Relaxed structures: C2/c Ta2O5(100) on R-3c AlF3(0001)

3 cells of Ta2O5(100) on 4 of AlF3(0001), with [010] along [11-20]; the film is strained by +0.5% and −0.9% in the plane and +0.3% along its normal. The learned potential PET-MAD placed the film on the substrate, for up to three pairs of terminations. DFT then relaxed up to 6 Å on each side of the interface, with the rest of the substrate held and the rest of the film rigid, and the same atoms of each slab alone.

The strained slab of C2/c Ta2O5(100) alone (90 O and 36 Ta atoms), relaxed in r2SCAN+rVV10:
126
Lattice="-2.3976 4.1527 0 -14.3854 -8.3054 0 0 0 30.72" pbc="T T F"
O -16.117 -4.092 6.542
O -13.567 -2.971 6.542
O -11.322 -1.323 6.542
O -8.772 -0.203 6.542
O -6.527 1.445 6.542
O -3.977 2.566 6.542
Ta -12.859 -6.698 7.359
O -14.678 -6.042 7.416
O -12.138 -4.903 7.416
Ta -8.064 -3.93 7.359
O -9.883 -3.273 7.416
Ta -11.798 -3 7.357
O -7.343 -2.135 7.416
Ta -3.269 -1.161 7.359
O -5.088 -0.504 7.416
Ta -7.003 -0.231 7.357
O -2.548 0.634 7.416
Ta -2.207 2.537 7.357
O -12.646 -7.268 9.148
O -7.851 -4.5 9.148
O -12.184 -2.531 9.146
O -3.055 -1.731 9.148
O -7.389 0.238 9.146
O -2.594 3.006 9.146
O -15.092 -6.765 10.483
O -12.972 -4.903 10.489
O -10.297 -3.997 10.483
O -8.176 -2.135 10.489
O -5.502 -1.228 10.483
O -3.381 0.634 10.489
Ta -13.294 -6.812 10.879
Ta -8.499 -4.044 10.879
Ta -12.109 -3.322 10.876
Ta -3.704 -1.275 10.879
Ta -7.314 -0.554 10.876
Ta -2.519 2.215 10.876
O -15.774 -4.467 11.699
O -13.717 -2.487 11.697
O -10.979 -1.699 11.699
O -8.922 0.281 11.697
O -6.184 1.07 11.699
O -4.127 3.05 11.697
O -13.645 -6.01 12.806
O -11.587 -4.025 12.801
O -8.849 -3.242 12.806
O -6.792 -1.256 12.801
O -4.054 -0.473 12.806
O -1.996 1.512 12.801
Ta -11.658 -5.843 13.616
Ta -15.25 -5.177 13.623
Ta -6.863 -3.075 13.616
Ta -10.455 -2.408 13.623
Ta -2.068 -0.306 13.616
Ta -5.66 0.36 13.623
O -14.368 -3.599 14.007
O -12.263 -1.705 14.012
O -9.573 -0.831 14.007
O -7.468 1.063 14.012
O -4.778 1.938 14.007
O -2.672 3.832 14.012
O -15.229 -5.958 15.362
O -12.312 -5.407 15.36
O -10.434 -3.189 15.362
O -7.517 -2.639 15.36
O -5.639 -0.421 15.362
O -2.722 0.13 15.36
O -15.58 -3.614 16.714
O -12.888 -2.747 16.709
O -10.785 -0.845 16.714
O -8.093 0.022 16.709
O -5.99 1.923 16.714
O -3.297 2.79 16.709
Ta -12.296 -6.192 17.097
Ta -15.89 -5.523 17.103
Ta -7.501 -3.423 17.097
Ta -11.095 -2.754 17.103
Ta -2.706 -0.655 17.097
Ta -6.3 0.014 17.103
O -13.9 -5.353 17.915
O -11.164 -4.572 17.919
O -9.105 -2.585 17.915
O -6.369 -1.804 17.919
O -4.31 0.183 17.915
O -1.574 0.965 17.919
O -16.222 -4.73 19.025
O -14.165 -2.744 19.02
O -11.427 -1.962 19.025
O -9.37 0.024 19.02
O -6.632 0.807 19.025
O -4.574 2.792 19.02
Ta -10.628 -5.266 19.841
Ta -14.236 -4.55 19.837
Ta -5.833 -2.498 19.841
Ta -9.441 -1.782 19.837
Ta -1.038 0.271 19.841
Ta -4.646 0.987 19.837
O -14.561 -6.461 20.236
O -12.445 -4.595 20.242
O -9.766 -3.693 20.236
O -7.65 -1.826 20.242
O -4.971 -0.924 20.236
O -2.855 0.942 20.242
O -10.575 -6.058 21.572
O -14.899 -4.107 21.568
O -5.779 -3.289 21.572
O -10.104 -1.339 21.568
O -0.984 -0.521 21.572
O -5.309 1.43 21.568
O -15.415 -6.463 23.336
O -12.878 -5.32 23.334
O -10.619 -3.694 23.336
O -8.083 -2.551 23.334
O -5.824 -0.926 23.336
O -3.288 0.217 23.334
Ta -10.954 -5.589 23.363
Ta -14.686 -4.663 23.362
Ta -6.159 -2.821 23.363
Ta -9.891 -1.894 23.362
Ta -1.364 -0.052 23.363
Ta -5.096 0.874 23.362
O -16.39 -4.259 24.183
O -13.855 -3.113 24.185
O -11.595 -1.49 24.183
O -9.06 -0.345 24.185
O -6.8 1.278 24.183
O -4.265 2.424 24.185
